Relaxed structures: P63/mmc BN(0001) on P63mc CdS(10-10)

16 cells of BN(0001) on 3 of CdS(10-10), with [1-100] along [1-210]; the film is strained by +1.3% and −4.3% in the plane and −0.4% along its normal. The learned potential PET-MAD placed the film on the substrate, for up to three pairs of terminations. DFT then relaxed up to 6 Å on each side of the interface, with the rest of the substrate held and the rest of the film rigid, and the same atoms of each slab alone.

The interface (96 B, 36 Cd, 96 N and 36 S atoms), relaxed in r2SCAN+rVV10:
264
Lattice="4.1492 0 0 0 20.2823 0 0 0 53.76" pbc="T T F"
S 2.075 4.019 7.419
S 2.075 10.78 7.419
S 2.075 17.541 7.419
Cd 2.078 6.305 8.17
Cd 2.078 13.066 8.17
Cd 2.078 19.826 8.17
Cd 0 3.365 8.659
Cd 0 10.125 8.659
Cd 0 16.886 8.659
S 0.002 0.775 8.807
S 0.002 7.536 8.807
S 0.002 14.296 8.807
S 0 4.176 11.124
S 0 10.937 11.124
S 0 17.698 11.124
Cd 0 6.713 11.227
Cd 0 13.474 11.227
Cd 0 20.235 11.227
S 2.075 0.842 12.351
Cd 2.075 3.383 12.351
S 2.075 7.603 12.351
Cd 2.075 10.144 12.351
S 2.075 14.364 12.351
Cd 2.075 16.905 12.351
Cd 2.075 0.003 14.746
S 2.075 4.223 14.746
Cd 2.075 6.763 14.746
S 2.075 10.984 14.746
Cd 2.075 13.524 14.746
S 2.075 17.744 14.746
S 0 0.842 15.944
Cd 0 3.383 15.944
S 0 7.603 15.944
Cd 0 10.144 15.944
S 0 14.364 15.944
Cd 0 16.905 15.944
Cd 0 0.003 18.34
S 0 4.223 18.34
Cd 0 6.763 18.34
S 0 10.984 18.34
Cd 0 13.524 18.34
S 0 17.744 18.34
S 2.075 0.842 19.537
Cd 2.075 3.383 19.537
S 2.075 7.603 19.537
Cd 2.075 10.144 19.537
S 2.075 14.364 19.537
Cd 2.075 16.905 19.537
Cd 2.075 0.003 21.933
S 2.075 4.223 21.933
Cd 2.075 6.763 21.933
S 2.075 10.984 21.933
Cd 2.075 13.524 21.933
S 2.075 17.744 21.933
S 0.001 0.821 23.12
Cd 0 3.361 23.1
S 0 7.58 23.123
Cd 4.149 10.121 23.102
S 0 14.336 23.127
Cd 0.001 16.876 23.092
S 0.003 4.155 25.543
S 4.139 10.915 25.547
S 0.014 17.681 25.53
Cd 0.019 20.265 25.546
Cd 4.148 6.747 25.551
Cd 0.002 13.501 25.556
Cd 2.091 16.495 26.232
Cd 2.076 2.967 26.253
Cd 2.062 9.738 26.277
S 2.095 0.614 26.776
S 2.073 7.38 26.784
S 2.078 14.149 26.778
N 1.462 2.77 29.843
N 3.536 4.036 29.839
N 1.46 10.374 29.803
B 2.865 10.378 29.834
B 0.791 11.648 29.847
N 3.538 11.645 29.836
N 3.534 16.713 29.835
N 1.46 17.982 29.843
B 2.86 0.233 29.907
B 0.791 1.497 29.904
N 3.538 1.5 29.899
B 2.867 2.765 29.866
B 0.79 4.04 29.851
N 1.46 5.307 29.874
B 2.863 5.307 29.869
B 0.79 6.577 29.915
N 3.536 6.573 29.906
B 2.861 7.838 29.906
B 0.788 9.103 29.88
N 3.533 9.109 29.854
N 1.46 12.91 29.911
B 2.862 12.914 29.886
B 0.789 14.178 29.913
N 3.537 14.179 29.913
N 1.459 15.448 29.919
B 2.861 15.443 29.892
B 0.789 16.713 29.868
B 2.863 17.983 29.851
N 3.536 19.248 29.871
B 0.789 19.253 29.894
N 1.46 0.233 29.969
N 1.46 7.844 29.971
B 1.542 0.237 33.161
N 2.945 0.234 33.163
N 0.87 1.505 33.161
B 3.616 1.502 33.16
B 1.543 2.772 33.158
N 2.945 2.77 33.155
N 0.872 4.04 33.154
B 3.618 4.038 33.157
B 1.543 5.308 33.159
N 2.946 5.305 33.157
N 0.87 6.575 33.163
B 3.617 6.573 33.161
B 1.542 7.842 33.161
N 2.945 7.84 33.162
N 0.872 9.111 33.159
B 3.618 9.107 33.158
B 1.546 10.377 33.159
N 2.949 10.376 33.153
N 0.874 11.645 33.157
B 3.621 11.643 33.157
B 1.547 12.913 33.16
N 2.949 12.911 33.161
N 0.875 14.181 33.164
B 3.622 14.179 33.162
B 1.547 15.448 33.161
N 2.95 15.447 33.162
N 0.875 16.716 33.159
B 3.621 16.714 33.16
B 1.546 17.985 33.161
N 2.948 17.981 33.157
B 3.619 19.25 33.162
N 0.873 19.251 33.162
N 1.424 0.237 36.426
B 2.827 0.237 36.426
B 0.752 1.505 36.426
N 3.499 1.505 36.426
N 1.424 2.773 36.426
B 2.827 2.773 36.426
B 0.752 4.04 36.426
N 3.499 4.04 36.426
N 1.424 5.308 36.426
B 2.827 5.308 36.426
B 0.752 6.576 36.426
N 3.499 6.576 36.426
N 1.424 7.843 36.426
B 2.827 7.843 36.426
B 0.752 9.111 36.426
N 3.499 9.111 36.426
N 1.424 10.378 36.426
B 2.827 10.379 36.426
B 0.752 11.646 36.426
N 3.499 11.646 36.426
N 1.424 12.914 36.426
B 2.827 12.914 36.426
B 0.752 14.181 36.426
N 3.499 14.181 36.426
N 1.424 15.449 36.426
B 2.827 15.449 36.426
B 0.752 16.717 36.426
N 3.499 16.717 36.426
N 1.424 17.984 36.426
B 2.827 17.985 36.426
B 0.752 19.252 36.426
N 3.499 19.252 36.426
B 1.427 0.237 39.651
N 2.83 0.237 39.651
N 0.756 1.504 39.651
B 3.502 1.505 39.651
B 1.427 2.772 39.651
N 2.83 2.772 39.651
N 0.756 4.04 39.651
B 3.502 4.04 39.651
B 1.427 5.308 39.651
N 2.83 5.307 39.651
N 0.756 6.575 39.651
B 3.502 6.575 39.651
B 1.427 7.843 39.651
N 2.83 7.843 39.651
N 0.756 9.11 39.651
B 3.502 9.111 39.651
B 1.427 10.378 39.651
N 2.83 10.378 39.651
N 0.756 11.646 39.651
B 3.502 11.646 39.651
B 1.427 12.913 39.651
N 2.83 12.913 39.651
N 0.756 14.181 39.651
B 3.502 14.181 39.651
B 1.427 15.449 39.651
N 2.83 15.448 39.651
N 0.756 16.716 39.651
B 3.502 16.716 39.651
B 1.427 17.984 39.651
N 2.83 17.984 39.651
N 0.756 19.252 39.651
B 3.502 19.252 39.651
N 1.392 0.223 42.962
B 2.795 0.223 42.962
B 0.721 1.49 42.962
N 3.467 1.49 42.962
N 1.392 2.758 42.962
B 2.795 2.758 42.962
B 0.721 4.026 42.962
N 3.467 4.026 42.962
N 1.392 5.293 42.962
B 2.795 5.293 42.962
B 0.721 6.561 42.962
N 3.467 6.561 42.962
N 1.392 7.828 42.962
B 2.795 7.829 42.962
B 0.721 9.096 42.962
N 3.467 9.096 42.962
N 1.392 10.364 42.962
B 2.795 10.364 42.962
B 0.721 11.631 42.962
N 3.467 11.631 42.962
N 1.392 12.899 42.962
B 2.795 12.899 42.962
B 0.721 14.167 42.962
N 3.467 14.167 42.962
N 1.392 15.434 42.962
B 2.795 15.434 42.962
B 0.721 16.702 42.962
N 3.467 16.702 42.962
N 1.392 17.97 42.962
B 2.795 17.97 42.962
B 0.721 19.237 42.962
N 3.467 19.237 42.962
B 1.459 0.231 46.277
N 2.862 0.23 46.275
N 0.787 1.498 46.275
B 3.534 1.498 46.277
B 1.459 2.766 46.277
N 2.862 2.766 46.275
N 0.787 4.033 46.275
B 3.534 4.033 46.277
B 1.459 5.301 46.277
N 2.862 5.301 46.275
N 0.787 6.569 46.275
B 3.534 6.569 46.277
B 1.459 7.836 46.277
N 2.862 7.836 46.275
N 0.787 9.104 46.275
B 3.534 9.104 46.277
B 1.459 10.372 46.277
N 2.862 10.371 46.275
N 0.787 11.639 46.275
B 3.534 11.639 46.277
B 1.459 12.907 46.277
N 2.862 12.907 46.275
N 0.787 14.175 46.275
B 3.534 14.175 46.277
B 1.459 15.442 46.277
N 2.862 15.442 46.275
N 0.787 16.71 46.275
B 3.534 16.71 46.277
B 1.459 17.977 46.277
N 2.862 17.977 46.275
N 0.787 19.245 46.275
B 3.534 19.245 46.277

The strained slab of P63/mmc BN(0001) alone (96 B and 96 N atoms), relaxed in r2SCAN+rVV10:
192
Lattice="4.1492 0 0 0 20.2823 0 0 0 30.24" pbc="T T F"
N 1.506 0.223 6.894
B 2.908 0.221 6.897
B 0.835 1.49 6.897
N 3.581 1.488 6.894
N 1.506 2.757 6.894
B 2.909 2.756 6.897
B 0.835 4.025 6.897
N 3.581 4.024 6.894
N 1.507 5.292 6.894
B 2.909 5.291 6.896
B 0.834 6.56 6.896
N 3.581 6.559 6.894
N 1.505 7.828 6.894
B 2.908 7.826 6.896
B 0.833 9.095 6.897
N 3.58 9.094 6.893
N 1.504 10.363 6.893
B 2.908 10.362 6.897
B 0.834 11.631 6.896
N 3.58 11.63 6.894
N 1.506 12.898 6.894
B 2.908 12.897 6.897
B 0.834 14.166 6.897
N 3.58 14.165 6.894
N 1.505 15.434 6.894
B 2.908 15.433 6.897
B 0.833 16.702 6.896
N 3.58 16.7 6.894
N 1.505 17.969 6.894
B 2.908 17.967 6.896
B 0.834 19.237 6.897
N 3.58 19.235 6.894
B 1.563 0.246 10.204
N 2.967 0.246 10.203
N 0.892 1.515 10.203
B 3.638 1.514 10.203
B 1.564 2.783 10.203
N 2.968 2.783 10.203
N 0.892 4.052 10.203
B 3.638 4.052 10.203
B 1.564 5.32 10.204
N 2.967 5.32 10.203
N 0.893 6.588 10.203
B 3.639 6.587 10.204
B 1.565 7.855 10.204
N 2.968 7.855 10.203
N 0.892 9.123 10.203
B 3.639 9.122 10.204
B 1.565 10.389 10.203
N 2.968 10.389 10.203
N 0.892 11.656 10.203
B 3.639 11.655 10.203
B 1.565 12.923 10.203
N 2.967 12.922 10.203
N 0.892 14.19 10.203
B 3.639 14.19 10.204
B 1.564 15.457 10.204
N 2.967 15.456 10.203
N 0.891 16.724 10.203
B 3.638 16.724 10.204
B 1.563 17.992 10.203
N 2.966 17.991 10.203
N 0.892 19.26 10.203
B 3.637 19.26 10.203
N 1.528 0.251 13.509
B 2.93 0.251 13.51
B 0.856 1.519 13.51
N 3.602 1.519 13.509
N 1.528 2.787 13.509
B 2.93 2.787 13.51
B 0.856 4.054 13.51
N 3.602 4.054 13.509
N 1.528 5.322 13.509
B 2.93 5.322 13.51
B 0.856 6.59 13.51
N 3.602 6.59 13.509
N 1.528 7.857 13.509
B 2.93 7.857 13.51
B 0.856 9.125 13.51
N 3.602 9.125 13.509
N 1.528 10.392 13.509
B 2.93 10.393 13.51
B 0.856 11.66 13.51
N 3.602 11.66 13.509
N 1.528 12.928 13.509
B 2.93 12.928 13.51
B 0.856 14.195 13.51
N 3.602 14.195 13.509
N 1.528 15.463 13.509
B 2.93 15.463 13.51
B 0.856 16.731 13.51
N 3.602 16.731 13.509
N 1.528 17.998 13.509
B 2.93 17.998 13.51
B 0.856 19.266 13.51
N 3.602 19.266 13.509
B 1.531 0.251 16.734
N 2.934 0.251 16.734
N 0.859 1.518 16.734
B 3.605 1.519 16.734
B 1.531 2.786 16.734
N 2.934 2.786 16.734
N 0.859 4.054 16.734
B 3.605 4.054 16.734
B 1.531 5.322 16.734
N 2.934 5.321 16.734
N 0.859 6.589 16.734
B 3.605 6.589 16.734
B 1.531 7.857 16.734
N 2.934 7.857 16.734
N 0.859 9.124 16.734
B 3.605 9.124 16.734
B 1.531 10.392 16.734
N 2.934 10.392 16.734
N 0.859 11.66 16.734
B 3.605 11.66 16.734
B 1.531 12.927 16.734
N 2.934 12.927 16.734
N 0.859 14.195 16.734
B 3.605 14.195 16.734
B 1.531 15.463 16.734
N 2.934 15.463 16.734
N 0.859 16.73 16.734
B 3.605 16.73 16.734
B 1.531 17.998 16.734
N 2.934 17.998 16.734
N 0.859 19.265 16.734
B 3.605 19.266 16.734
N 1.496 0.236 20.045
B 2.899 0.237 20.045
B 0.824 1.504 20.045
N 3.57 1.504 20.045
N 1.496 2.772 20.045
B 2.899 2.772 20.045
B 0.824 4.04 20.045
N 3.57 4.04 20.045
N 1.496 5.307 20.045
B 2.899 5.307 20.045
B 0.824 6.575 20.045
N 3.57 6.575 20.045
N 1.496 7.842 20.045
B 2.899 7.843 20.045
B 0.824 9.11 20.045
N 3.57 9.11 20.045
N 1.496 10.378 20.045
B 2.899 10.378 20.045
B 0.824 11.645 20.045
N 3.57 11.645 20.045
N 1.496 12.913 20.045
B 2.899 12.913 20.045
B 0.824 14.181 20.045
N 3.57 14.181 20.045
N 1.496 15.448 20.045
B 2.899 15.448 20.045
B 0.824 16.716 20.045
N 3.57 16.716 20.045
N 1.496 17.983 20.045
B 2.899 17.984 20.045
B 0.824 19.251 20.045
N 3.57 19.251 20.045
B 1.563 0.244 23.36
N 2.965 0.244 23.358
N 0.89 1.512 23.358
B 3.637 1.512 23.36
B 1.563 2.78 23.36
N 2.965 2.78 23.358
N 0.89 4.047 23.358
B 3.637 4.047 23.36
B 1.563 5.315 23.36
N 2.965 5.315 23.358
N 0.89 6.583 23.358
B 3.637 6.583 23.36
B 1.563 7.85 23.36
N 2.965 7.85 23.358
N 0.89 9.118 23.358
B 3.637 9.118 23.36
B 1.563 10.386 23.36
N 2.965 10.386 23.358
N 0.89 11.653 23.358
B 3.637 11.653 23.36
B 1.563 12.921 23.36
N 2.965 12.921 23.358
N 0.89 14.188 23.358
B 3.637 14.189 23.36
B 1.563 15.456 23.36
N 2.965 15.456 23.358
N 0.89 16.724 23.358
B 3.637 16.724 23.36
B 1.563 17.991 23.36
N 2.965 17.991 23.358
N 0.89 19.259 23.358
B 3.637 19.259 23.36
